Relaxed structures from a DFT study of Cu on W's site in free-standing monolayer 2H-WSe2

They can include metastable forms and reference structures, such as a clean host or a free molecule. Learned potentials proposed many of the starting structures, and made any amorphous part.

A slab (CuSe72W35, net moment 5 μB), relaxed in HSE06:
108
Lattice="19.7233 0 0 -9.8616 17.0809 0 0 0 19" pbc="T T F"
Se 6.581 1.898 7.838
Se 9.864 1.9 7.836
Se 13.146 1.898 7.839
Se 4.935 4.75 7.838
Se 8.221 4.746 7.838
Se 11.506 4.746 7.839
Se 14.792 4.75 7.839
Se -1.643 4.786 7.817
Se 1.647 4.785 7.816
Se -3.288 7.6 7.837
Se 0.002 7.606 7.839
Se 3.291 7.6 7.836
Se 6.577 7.592 7.836
Se 9.863 7.592 7.839
Se 13.15 7.592 7.837
Se -4.924 10.433 7.837
Se -1.639 10.441 7.835
Se 1.643 10.441 7.835
Se 4.927 10.434 7.837
Se 8.217 10.435 7.839
Se 11.51 10.435 7.839
Se -6.539 13.265 7.817
Se -3.273 13.279 7.839
Se 0.002 13.283 7.835
Se 3.277 13.279 7.84
Se 6.542 13.265 7.817
Se -4.894 16.114 7.816
Se -1.634 16.131 7.837
Se 1.638 16.131 7.837
Se 4.898 16.114 7.817
Se 0.001 1.937 7.883
Se 3.288 1.898 7.85
Se 16.439 1.898 7.851
Se 9.863 13.287 7.851
Se -8.183 16.113 7.883
Se 8.188 16.114 7.884
Cu 0.004 0.002 9.5
W 9.863 0.003 9.5
W 8.223 2.847 9.499
W 11.504 2.847 9.5
W -1.671 2.932 9.5
W 1.675 2.932 9.499
W 4.94 2.852 9.499
W 14.787 2.852 9.5
W -3.284 5.706 9.5
W 0.002 5.708 9.5
W 3.288 5.706 9.499
W 6.577 5.697 9.499
W 9.863 5.694 9.5
W 13.15 5.697 9.5
W -4.931 8.54 9.5
W -1.645 8.549 9.5
W 1.648 8.549 9.5
W 4.934 8.54 9.5
W 8.218 8.539 9.5
W 11.509 8.539 9.5
W -6.562 11.383 9.5
W -3.28 11.382 9.5
W 0.002 11.388 9.5
W 3.283 11.382 9.5
W 6.565 11.383 9.5
W 9.863 11.379 9.5
W -8.158 14.167 9.5
W -4.917 14.228 9.5
W -1.634 14.233 9.5
W 1.637 14.233 9.5
W 4.921 14.228 9.5
W 8.161 14.167 9.5
W -6.485 17.065 9.499
W -3.276 17.075 9.499
W 3.279 17.074 9.5
W 6.488 17.065 9.5
Se 0.002 1.937 11.116
Se 3.288 1.898 11.148
Se 16.439 1.898 11.149
Se 9.864 13.287 11.149
Se -8.183 16.114 11.116
Se 8.188 16.114 11.116
Se 6.581 1.898 11.16
Se 9.863 1.9 11.163
Se 13.146 1.898 11.161
Se 4.934 4.75 11.16
Se 8.22 4.746 11.161
Se 11.506 4.746 11.161
Se 14.792 4.75 11.161
Se -1.643 4.786 11.183
Se 1.647 4.785 11.182
Se -3.288 7.6 11.163
Se 0.002 7.606 11.16
Se 3.291 7.6 11.163
Se 6.577 7.592 11.163
Se 9.863 7.592 11.161
Se 13.15 7.592 11.164
Se -4.924 10.433 11.163
Se -1.639 10.441 11.165
Se 1.643 10.44 11.165
Se 4.927 10.433 11.163
Se 8.217 10.435 11.161
Se 11.51 10.435 11.161
Se -6.539 13.265 11.183
Se -3.274 13.279 11.16
Se 0.002 13.283 11.165
Se 3.277 13.279 11.161
Se 6.542 13.265 11.183
Se -4.894 16.114 11.182
Se -1.634 16.131 11.163
Se 1.637 16.131 11.163
Se 4.898 16.114 11.184

A slab (CuSe72W35, charge -1, net moment 4 μB), relaxed in HSE06:
108
Lattice="19.7233 0 0 -9.8616 17.0809 0 0 0 19" pbc="T T F"
Se 6.577 1.896 7.84
Se 9.861 1.896 7.838
Se 13.146 1.892 7.839
Se 4.931 4.747 7.84
Se 8.218 4.744 7.84
Se 11.505 4.742 7.84
Se 14.793 4.741 7.84
Se -1.648 4.791 7.816
Se 1.647 4.787 7.822
Se -3.293 7.598 7.837
Se -0.003 7.606 7.839
Se 3.286 7.599 7.836
Se 6.573 7.591 7.838
Se 9.86 7.592 7.84
Se 13.146 7.589 7.838
Se -4.927 10.43 7.837
Se -1.646 10.437 7.835
Se 1.634 10.437 7.835
Se 4.915 10.427 7.835
Se 8.212 10.438 7.839
Se 11.503 10.44 7.84
Se -6.537 13.258 7.815
Se -3.276 13.275 7.839
Se -0.006 13.278 7.835
Se 3.265 13.272 7.837
Se 6.529 13.253 7.824
Se -4.893 16.113 7.822
Se -1.638 16.126 7.836
Se 1.627 16.124 7.835
Se 4.881 16.108 7.824
Se 8.145 16.089 7.848
Se 3.282 1.895 7.856
Se 16.45 1.875 7.862
Se -0.006 1.962 7.856
Se 9.849 13.307 7.862
Se -8.167 16.094 7.856
Cu 0.374 0.215 9.502
W 4.937 2.85 9.5
W 8.22 2.845 9.5
W 11.503 2.843 9.5
W 14.788 2.842 9.5
W -1.663 2.942 9.5
W 1.66 2.934 9.501
W -3.288 5.707 9.5
W -0.002 5.713 9.5
W 3.287 5.71 9.5
W 6.574 5.696 9.5
W 9.861 5.693 9.5
W 13.149 5.693 9.5
W -1.649 8.548 9.5
W 1.642 8.547 9.5
W 4.926 8.538 9.5
W 8.214 8.54 9.5
W 11.505 8.54 9.5
W 14.789 8.538 9.5
W -6.563 11.38 9.5
W -3.284 11.379 9.5
W -0.006 11.384 9.5
W 3.273 11.377 9.5
W 6.55 11.369 9.499
W 9.856 11.385 9.499
W -8.146 14.168 9.5
W -4.915 14.222 9.5
W -1.638 14.229 9.5
W 1.628 14.226 9.5
W 4.901 14.216 9.499
W 8.135 14.193 9.499
W 6.499 17.029 9.499
W -6.491 17.051 9.501
W -3.273 17.071 9.5
W -0.005 17.078 9.5
W 3.26 17.068 9.499
Se 3.283 1.895 11.145
Se 16.45 1.874 11.137
Se -0.006 1.964 11.147
Se 9.848 13.307 11.137
Se -8.165 16.093 11.146
Se 8.147 16.09 11.148
Se 6.577 1.896 11.16
Se 9.861 1.896 11.161
Se 13.146 1.892 11.16
Se 4.931 4.748 11.16
Se 8.218 4.744 11.16
Se 11.505 4.742 11.159
Se 14.793 4.741 11.159
Se -1.648 4.791 11.185
Se 1.647 4.788 11.179
Se -3.293 7.598 11.162
Se -0.003 7.606 11.161
Se 3.286 7.6 11.164
Se 6.573 7.591 11.161
Se 9.86 7.592 11.159
Se 13.145 7.589 11.162
Se -4.927 10.43 11.162
Se -1.645 10.437 11.165
Se 1.635 10.437 11.165
Se 4.915 10.428 11.164
Se 8.212 10.438 11.16
Se 11.502 10.44 11.159
Se -6.537 13.258 11.184
Se -3.276 13.275 11.161
Se -0.005 13.278 11.165
Se 3.265 13.272 11.162
Se 6.529 13.253 11.174
Se -4.892 16.113 11.179
Se -1.637 16.126 11.164
Se 1.627 16.123 11.164
Se 4.881 16.108 11.174

A slab (CuSe72W35, charge -2, net moment 3 μB), relaxed in HSE06:
108
Lattice="19.7233 0 0 -9.8616 17.0809 0 0 0 19" pbc="T T F"
Se 8.105 16.048 7.728
Se 13.158 1.895 7.839
Se 11.511 4.738 7.849
Se 14.81 4.742 7.846
Se -1.629 4.811 7.837
Se -3.285 7.61 7.848
Se 9.864 7.58 7.844
Se 13.156 7.584 7.843
Se -4.924 10.44 7.842
Se -1.644 10.448 7.846
Se 1.636 10.443 7.844
Se 4.919 10.426 7.832
Se 8.212 10.418 7.835
Se 11.519 10.424 7.843
Se 6.549 13.246 7.804
Se 9.882 13.249 7.811
Se -6.557 13.281 7.847
Se -0.01 13.286 7.843
Se 3.266 13.27 7.828
Se 1.626 16.127 7.84
Se 4.87 16.106 7.789
Se 3.253 1.882 7.938
Se 6.559 1.896 7.877
Se 9.858 1.896 7.852
Se 16.492 1.888 7.871
Se 4.921 4.734 7.877
Se 8.213 4.736 7.859
Se 1.647 4.788 7.869
Se 0.004 7.616 7.86
Se 3.287 7.601 7.856
Se 6.57 7.579 7.851
Se -3.288 13.287 7.86
Se -4.925 16.125 7.864
Se -1.65 16.132 7.859
Se -0.004 1.943 7.97
Se -8.266 16.131 7.988
W 8.224 14.16 9.433
W 6.525 16.991 9.436
W 8.221 2.841 9.522
W 11.512 2.838 9.505
W 14.803 2.838 9.498
W -1.652 2.994 9.547
W -3.28 5.722 9.513
W 0.001 5.739 9.537
W 3.291 5.726 9.534
W 6.573 5.691 9.522
W 9.866 5.687 9.509
W 13.161 5.688 9.505
W -4.931 8.548 9.506
W 4.931 8.548 9.51
W 8.219 8.527 9.502
W 11.511 8.527 9.502
W -1.645 8.563 9.514
W 1.647 8.562 9.517
W -6.556 11.382 9.507
W -3.285 11.384 9.512
W -0.002 11.395 9.509
W 3.283 11.383 9.499
W 6.553 11.371 9.489
W 9.86 11.37 9.49
W 11.506 14.13 9.525
W -4.921 14.232 9.53
W -1.638 14.231 9.516
W 1.636 14.227 9.5
W 4.91 14.226 9.47
W -3.28 17.07 9.533
W -0.001 17.078 9.512
W 3.275 17.068 9.493
W 4.93 2.848 9.551
W 1.655 2.971 9.584
W -6.507 17.027 9.576
Cu 0.418 0.3 9.704
Se 8.287 16.153 10.986
Se 16.466 1.834 11.115
Se 6.577 13.288 11.126
Se 4.922 16.107 11.148
Se 3.282 1.893 11.207
Se 6.585 1.894 11.194
Se 9.874 1.894 11.174
Se 13.165 1.886 11.158
Se 8.226 4.744 11.176
Se 11.516 4.738 11.163
Se 14.803 4.732 11.163
Se -1.656 4.837 11.226
Se 1.656 4.842 11.232
Se 4.935 4.758 11.195
Se -3.294 7.615 11.172
Se 0 7.638 11.185
Se 3.296 7.626 11.184
Se 6.578 7.596 11.171
Se 9.866 7.587 11.164
Se 13.153 7.585 11.164
Se -4.929 10.435 11.173
Se 4.93 10.447 11.167
Se 8.211 10.431 11.151
Se 11.505 10.428 11.156
Se -1.642 10.451 11.176
Se 1.645 10.457 11.172
Se -6.561 13.254 11.195
Se -3.276 13.274 11.178
Se 0.006 13.286 11.173
Se 3.291 13.284 11.152
Se 9.825 13.257 11.153
Se -8.145 16.051 11.237
Se -4.879 16.103 11.227
Se -1.628 16.125 11.181
Se 1.647 16.124 11.163
Se -0.009 2.09 11.272

A slab (CuSe72W35, charge +2, net moment 1 μB), relaxed in rev-vdW-DF2:
108
Lattice="19.8263 0 0 -9.9132 17.1701 0 0 0 19" pbc="T T F"
Se 8.076 16.109 7.648
Se 6.538 13.277 7.747
Se 4.856 16.195 7.747
Se 9.898 1.914 7.841
Se 13.203 1.918 7.811
Se 16.55 1.936 7.798
Se 11.561 4.774 7.836
Se 14.871 4.784 7.832
Se 6.606 7.615 7.841
Se 9.914 7.625 7.836
Se 13.218 7.632 7.832
Se -1.655 10.491 7.85
Se 1.638 10.48 7.842
Se 4.938 10.465 7.824
Se 8.262 10.475 7.812
Se 11.577 10.487 7.832
Se -0.018 13.349 7.842
Se 3.264 13.331 7.806
Se 9.952 13.365 7.796
Se 1.619 16.215 7.824
Se 6.592 1.913 7.887
Se -1.636 4.816 7.854
Se 1.657 4.772 7.897
Se 4.953 4.753 7.886
Se 8.254 4.766 7.855
Se -3.304 7.637 7.851
Se 0.002 7.632 7.87
Se 3.303 7.62 7.863
Se -4.951 10.49 7.851
Se -6.56 13.346 7.853
Se -3.302 13.357 7.87
Se -4.952 16.22 7.896
Se -1.663 16.221 7.862
Se 3.272 1.889 7.971
Se -0.013 1.862 8.063
Se -8.307 16.229 8.064
W 8.193 14.271 9.371
W 6.542 17.132 9.374
W 9.913 0.01 9.528
W 13.201 0.004 9.487
W 8.267 2.864 9.546
W 11.564 2.86 9.514
W 14.871 2.855 9.491
W 6.613 5.727 9.547
W 9.914 5.724 9.525
W 13.218 5.728 9.518
W 16.517 5.726 9.534
W -1.657 8.593 9.541
W 1.656 8.592 9.544
W 4.964 8.581 9.529
W 8.259 8.585 9.514
W 11.569 8.584 9.518
W 14.858 8.579 9.529
W -3.3 11.439 9.541
W -0.003 11.446 9.532
W 3.297 11.441 9.509
W 6.603 11.43 9.488
W 13.217 11.442 9.533
W 9.907 11.452 9.491
W -1.644 14.309 9.544
W 1.643 14.305 9.509
W 4.939 14.298 9.453
W 6.624 0.005 9.569
W 4.961 2.865 9.596
W -1.69 2.956 9.563
W 0.004 5.737 9.572
W 3.316 5.734 9.569
W -8.198 14.229 9.563
W -4.944 14.306 9.572
W 1.663 2.948 9.656
W -6.528 17.138 9.656
Cu 0.396 0.23 9.85
Se 8.337 16.261 10.954
Se 16.522 1.848 11.147
Se 6.603 13.368 11.135
Se 9.861 13.385 11.145
Se 4.964 16.204 11.136
Se 9.931 1.912 11.218
Se 13.224 1.902 11.182
Se 8.276 4.778 11.223
Se 11.569 4.767 11.201
Se 14.859 4.751 11.197
Se -3.318 7.637 11.216
Se 6.621 7.645 11.218
Se 9.913 7.636 11.201
Se 13.208 7.626 11.212
Se -0.003 7.662 11.235
Se 3.319 7.661 11.232
Se -4.959 10.479 11.217
Se -1.648 10.495 11.226
Se 1.659 10.507 11.215
Se 4.961 10.504 11.194
Se 8.259 10.502 11.183
Se 11.543 10.494 11.197
Se -3.279 13.337 11.235
Se 0.015 13.354 11.215
Se 3.315 13.361 11.175
Se -1.619 16.215 11.232
Se 1.664 16.215 11.193
Se 3.328 1.921 11.313
Se 6.64 1.915 11.254
Se -1.675 4.827 11.264
Se 4.978 4.794 11.254
Se 1.673 4.865 11.297
Se -6.57 13.306 11.264
Se -4.864 16.187 11.297
Se -0.013 2.101 11.352
Se -8.101 16.109 11.352

A slab (CuSe72W35, charge +1, net moment 2 μB), relaxed in rev-vdW-DF2:
108
Lattice="19.8263 0 0 -9.9132 17.1701 0 0 0 19" pbc="T T F"
Se 8.119 16.105 7.674
Se 9.901 1.909 7.841
Se 13.209 1.91 7.812
Se 16.56 1.929 7.801
Se -1.636 4.825 7.844
Se 11.563 4.768 7.834
Se 14.874 4.776 7.827
Se -3.304 7.644 7.841
Se 6.605 7.616 7.844
Se 9.914 7.621 7.835
Se 13.218 7.628 7.829
Se -4.955 10.494 7.842
Se -1.656 10.498 7.844
Se 1.642 10.49 7.841
Se 4.942 10.471 7.828
Se 8.258 10.469 7.821
Se 11.575 10.48 7.834
Se 3.274 13.335 7.813
Se 6.561 13.289 7.772
Se 9.943 13.333 7.81
Se -0.015 13.353 7.84
Se 1.626 16.213 7.827
Se 4.876 16.193 7.765
Se 3.269 1.892 7.948
Se 6.591 1.911 7.878
Se 1.665 4.801 7.878
Se 4.952 4.756 7.878
Se 8.254 4.763 7.853
Se 0.004 7.646 7.859
Se 3.306 7.632 7.857
Se -6.585 13.354 7.851
Se -3.308 13.359 7.862
Se -4.957 16.218 7.881
Se -1.664 16.22 7.858
Se 0.009 1.941 7.99
Se -8.306 16.221 7.999
W 8.228 14.253 9.413
W 6.582 17.119 9.381
W 9.913 0.005 9.526
W 13.205 0.001 9.493
W 14.877 2.849 9.488
W 8.265 2.86 9.541
W 11.569 2.856 9.512
W -1.675 2.956 9.547
W -3.309 5.737 9.523
W 6.611 5.723 9.542
W 9.915 5.719 9.522
W 13.222 5.722 9.513
W -1.657 8.598 9.531
W 1.656 8.598 9.538
W 4.962 8.586 9.528
W 8.261 8.576 9.517
W 11.569 8.575 9.517
W 14.861 8.583 9.52
W -6.605 11.439 9.528
W -3.305 11.442 9.532
W -0.004 11.45 9.527
W 3.3 11.443 9.513
W 6.599 11.425 9.499
W 9.906 11.432 9.503
W -1.649 14.309 9.537
W 1.646 14.305 9.511
W 4.943 14.296 9.467
W 6.616 0.002 9.56
W 4.956 2.864 9.581
W 1.654 2.966 9.621
W 3.318 5.745 9.56
W 0.007 5.753 9.557
W 11.588 14.22 9.562
W -4.951 14.307 9.558
W -6.556 17.126 9.62
Cu 0.378 0.275 9.792
Se 8.366 16.255 10.973
Se 16.54 1.852 11.139
Se 4.979 16.209 11.139
Se 6.629 1.911 11.243
Se 9.93 1.909 11.212
Se 13.231 1.9 11.183
Se 14.868 4.749 11.188
Se -1.674 4.837 11.242
Se 4.971 4.787 11.244
Se 8.274 4.773 11.217
Se 11.573 4.764 11.196
Se -3.317 7.642 11.207
Se 6.617 7.638 11.214
Se 9.916 7.627 11.201
Se 13.215 7.622 11.203
Se -0.004 7.668 11.226
Se 3.316 7.664 11.227
Se -4.958 10.481 11.21
Se -1.652 10.499 11.216
Se 1.656 10.51 11.211
Se 4.957 10.501 11.2
Se 8.254 10.487 11.19
Se 11.555 10.481 11.197
Se -6.582 13.31 11.249
Se -3.289 13.341 11.224
Se 9.868 13.343 11.176
Se 0.01 13.356 11.211
Se 3.314 13.361 11.181
Se 6.605 13.359 11.152
Se -1.629 16.214 11.224
Se 1.664 16.214 11.194
Se 3.307 1.913 11.276
Se -0.009 2.111 11.326
Se 1.672 4.871 11.278
Se -8.152 16.12 11.303
Se -4.891 16.191 11.275

A slab (CuSe72W35, net moment 1 μB), relaxed in rev-vdW-DF2:
108
Lattice="19.8263 0 0 -9.9132 17.1701 0 0 0 19" pbc="T T F"
Se 8.145 16.126 7.642
Se 6.575 13.299 7.747
Se 4.896 16.202 7.737
Se 9.894 1.909 7.817
Se 13.201 1.911 7.783
Se 16.538 1.942 7.761
Se -1.639 4.821 7.826
Se 8.246 4.761 7.833
Se 11.557 4.771 7.808
Se 14.87 4.785 7.802
Se -3.305 7.645 7.816
Se 0.003 7.638 7.84
Se 3.302 7.625 7.838
Se 6.601 7.614 7.825
Se 9.91 7.623 7.814
Se 13.216 7.632 7.809
Se -4.953 10.492 7.819
Se -1.654 10.495 7.82
Se 1.644 10.486 7.816
Se 4.944 10.473 7.803
Se 8.256 10.472 7.797
Se 11.574 10.484 7.814
Se -6.578 13.35 7.834
Se 3.28 13.337 7.783
Se 9.95 13.335 7.786
Se -3.305 13.356 7.839
Se -0.011 13.35 7.813
Se -1.663 16.217 7.833
Se 1.63 16.212 7.795
Se 6.578 1.908 7.862
Se 4.941 4.746 7.865
Se 1.655 4.779 7.868
Se -4.963 16.215 7.867
Se 3.246 1.875 7.966
Se -8.301 16.208 7.99
Se -0.017 1.864 8.053
W 4.949 14.3 9.434
W 8.241 14.282 9.382
W 6.592 17.155 9.357
W 9.917 0 9.497
W 13.206 -0.002 9.459
W 8.258 2.857 9.518
W 11.563 2.859 9.483
W 14.866 2.855 9.458
W 18.113 2.948 9.52
W -3.311 5.741 9.497
W 0.005 5.748 9.542
W 3.308 5.741 9.543
W 6.604 5.72 9.522
W 9.911 5.719 9.498
W 13.215 5.723 9.487
W -1.658 8.596 9.508
W 1.654 8.597 9.515
W 4.958 8.588 9.505
W 8.258 8.578 9.494
W 11.565 8.578 9.494
W 14.864 8.584 9.498
W -6.6 11.436 9.506
W -3.301 11.439 9.508
W -0.001 11.448 9.5
W 3.302 11.446 9.485
W 6.599 11.43 9.472
W 9.902 11.435 9.479
W 11.591 14.211 9.54
W -4.939 14.303 9.541
W -1.643 14.305 9.51
W 1.651 14.306 9.48
W -3.291 17.165 9.537
W 4.95 2.859 9.573
W 1.625 2.964 9.631
W -6.546 17.098 9.633
Cu 0.471 0.27 9.833
Se 8.412 16.3 10.918
Se 13.224 1.899 11.149
Se 16.513 1.861 11.12
Se 3.321 13.366 11.149
Se 6.616 13.375 11.116
Se 4.99 16.216 11.102
Se 6.629 1.905 11.223
Se 9.929 1.905 11.181
Se -1.679 4.82 11.219
Se 4.964 4.786 11.227
Se 8.27 4.771 11.193
Se 11.569 4.763 11.17
Se 14.862 4.752 11.161
Se -3.317 7.64 11.184
Se 6.613 7.64 11.189
Se 9.912 7.628 11.177
Se 13.212 7.623 11.176
Se -0.007 7.668 11.203
Se 3.313 7.665 11.204
Se -4.955 10.479 11.187
Se -1.648 10.498 11.19
Se 1.659 10.512 11.184
Se 4.958 10.508 11.173
Se 8.251 10.491 11.166
Se 11.552 10.486 11.172
Se -6.576 13.306 11.227
Se -3.278 13.334 11.201
Se 0.018 13.355 11.181
Se 9.866 13.351 11.15
Se -1.618 16.209 11.197
Se 1.671 16.213 11.163
Se 3.301 1.906 11.271
Se 1.664 4.873 11.271
Se -8.101 16.092 11.329
Se -4.863 16.177 11.265
Se -0.03 2.127 11.358

A slab (CuSe72W35, charge -1, net moment 4 μB), relaxed in rev-vdW-DF2:
108
Lattice="19.8263 0 0 -9.9132 17.1701 0 0 0 19" pbc="T T F"
Se 8.111 16.129 7.689
Se 9.904 1.908 7.85
Se 13.214 1.909 7.83
Se 16.554 1.922 7.838
Se -1.637 4.807 7.842
Se 11.565 4.77 7.843
Se 14.877 4.776 7.839
Se -3.301 7.639 7.846
Se 9.913 7.63 7.843
Se 13.22 7.632 7.839
Se -4.948 10.492 7.847
Se -1.652 10.493 7.847
Se 1.641 10.485 7.844
Se 4.94 10.473 7.834
Se 8.26 10.489 7.83
Se 11.575 10.496 7.839
Se -6.568 13.349 7.842
Se -0.012 13.349 7.844
Se 3.272 13.336 7.822
Se 6.552 13.302 7.777
Se 9.941 13.375 7.838
Se 1.627 16.211 7.834
Se 4.883 16.193 7.777
Se 3.286 1.897 7.932
Se 6.597 1.907 7.88
Se 1.653 4.776 7.88
Se 4.95 4.759 7.88
Se 8.255 4.766 7.858
Se 0.004 7.635 7.863
Se 3.301 7.625 7.859
Se 6.605 7.623 7.85
Se -3.299 13.356 7.864
Se -4.95 16.214 7.88
Se -1.659 16.216 7.859
Se -0.011 1.891 7.987
Se -8.281 16.215 7.987
W 8.189 14.272 9.427
W 6.542 17.127 9.427
W 9.912 -0.001 9.531
W 8.265 2.861 9.543
W 11.567 2.859 9.52
W 14.87 2.859 9.507
W -3.299 5.737 9.529
W 6.61 5.727 9.543
W 9.915 5.725 9.527
W 13.222 5.726 9.52
W -4.957 8.585 9.524
W -1.654 8.594 9.534
W 1.654 8.594 9.539
W 4.955 8.585 9.531
W 8.259 8.588 9.52
W 11.57 8.587 9.52
W -6.594 11.444 9.529
W -3.297 11.44 9.534
W -0.003 11.445 9.53
W 3.295 11.44 9.517
W 6.59 11.436 9.505
W 9.911 11.448 9.507
W -1.644 14.306 9.539
W 1.641 14.303 9.517
W 4.935 14.296 9.478
W 3.286 17.159 9.504
W 1.671 2.935 9.611
W 4.961 2.864 9.577
W -1.675 2.962 9.56
W -0.001 5.741 9.558
W 3.305 5.74 9.558
W -8.185 14.238 9.56
W -4.942 14.298 9.558
W -6.535 17.15 9.611
W -3.29 17.163 9.558
Cu 0.425 0.246 9.767
Se 8.336 16.259 10.99
Se 6.629 1.908 11.239
Se 9.927 1.908 11.212
Se 13.225 1.899 11.19
Se 16.525 1.856 11.157
Se 4.967 4.786 11.239
Se 8.271 4.775 11.217
Se 11.572 4.768 11.2
Se 14.87 4.759 11.197
Se -3.312 7.64 11.21
Se 6.615 7.643 11.212
Se 9.915 7.637 11.201
Se 13.216 7.63 11.203
Se -0.002 7.657 11.224
Se 3.31 7.654 11.226
Se -4.952 10.482 11.21
Se -1.649 10.495 11.218
Se 1.653 10.503 11.213
Se 4.953 10.5 11.201
Se 8.257 10.504 11.19
Se 11.557 10.498 11.197
Se -3.282 13.339 11.224
Se 0.01 13.351 11.213
Se 3.305 13.355 11.186
Se 6.593 13.362 11.168
Se 9.87 13.383 11.158
Se -1.63 16.21 11.226
Se 1.657 16.21 11.201
Se 4.955 16.199 11.168
Se 3.318 1.916 11.272
Se -0.019 2.054 11.311
Se -1.67 4.829 11.256
Se 1.661 4.836 11.27
Se -6.566 13.309 11.257
Se -8.144 16.126 11.311
Se -4.895 16.19 11.271

A slab (CuSe72W35, charge -2, net moment 3 μB), relaxed in rev-vdW-DF2:
108
Lattice="19.8263 0 0 -9.9132 17.1701 0 0 0 19" pbc="T T F"
Se 6.567 13.31 7.747
Se 8.134 16.142 7.653
Se 4.897 16.201 7.747
Se 9.897 1.906 7.828
Se 13.209 1.908 7.802
Se 16.546 1.935 7.802
Se -1.638 4.811 7.825
Se 8.246 4.761 7.839
Se 11.561 4.769 7.819
Se 14.875 4.779 7.815
Se -3.301 7.641 7.821
Se 0.002 7.636 7.843
Se 3.298 7.624 7.838
Se 6.599 7.617 7.828
Se 9.911 7.626 7.819
Se 13.219 7.631 7.815
Se -4.946 10.491 7.82
Se -1.651 10.494 7.822
Se 1.642 10.486 7.817
Se 4.94 10.476 7.804
Se 8.257 10.483 7.801
Se 11.577 10.491 7.815
Se -6.567 13.346 7.825
Se -0.011 13.349 7.817
Se 3.276 13.338 7.79
Se -3.3 13.355 7.842
Se 9.948 13.358 7.798
Se -1.661 16.214 7.838
Se 1.63 16.211 7.805
Se 6.582 1.903 7.868
Se 4.939 4.748 7.869
Se 1.648 4.772 7.868
Se -4.957 16.212 7.867
Se -0.025 1.873 8.017
Se 3.258 1.882 7.955
Se -8.307 16.212 8.017
W 4.94 14.299 9.442
W 8.219 14.278 9.391
W 6.563 17.144 9.391
W 8.259 2.856 9.524
W 11.564 2.857 9.494
W 14.866 2.857 9.478
W -1.704 2.964 9.54
W -3.3 5.744 9.505
W -0.001 5.749 9.544
W 3.299 5.744 9.542
W 6.603 5.723 9.524
W 9.911 5.722 9.503
W 13.218 5.725 9.495
W -4.956 8.586 9.499
W -1.656 8.598 9.51
W 1.653 8.598 9.515
W 4.953 8.59 9.505
W 8.257 8.584 9.494
W 11.567 8.584 9.494
W -6.589 11.44 9.504
W -3.296 11.438 9.509
W 0 11.447 9.503
W 3.297 11.444 9.487
W 6.589 11.439 9.473
W 9.907 11.445 9.477
W -8.202 14.211 9.538
W -4.937 14.296 9.543
W -1.641 14.302 9.515
W 1.646 14.303 9.487
W -3.289 17.155 9.542
W 0.002 17.164 9.505
W 3.288 17.157 9.473
W 4.952 2.859 9.572
W 1.642 2.958 9.624
W -6.531 17.114 9.623
Cu 0.519 0.302 9.812
Se 8.4 16.295 10.909
Se 16.514 1.856 11.136
Se 6.607 13.374 11.126
Se 9.864 13.37 11.136
Se 4.973 16.204 11.128
Se 6.626 1.901 11.224
Se 9.927 1.903 11.187
Se 13.223 1.896 11.161
Se -1.675 4.829 11.236
Se 4.96 4.787 11.224
Se 8.267 4.773 11.194
Se 11.57 4.766 11.175
Se 14.867 4.757 11.17
Se -3.312 7.642 11.187
Se 6.611 7.644 11.187
Se 9.912 7.636 11.175
Se 13.215 7.629 11.176
Se -0.005 7.667 11.203
Se 3.31 7.663 11.203
Se -4.951 10.481 11.186
Se -1.646 10.497 11.192
Se 1.657 10.509 11.186
Se 4.956 10.508 11.172
Se 8.254 10.502 11.16
Se 11.554 10.496 11.169
Se -6.571 13.306 11.234
Se -3.277 13.333 11.202
Se 0.016 13.351 11.186
Se 3.314 13.36 11.154
Se -1.622 16.205 11.203
Se 1.665 16.207 11.173
Se 3.303 1.907 11.265
Se -0.033 2.109 11.347
Se 1.658 4.861 11.268
Se -8.106 16.088 11.344
Se -4.876 16.176 11.267
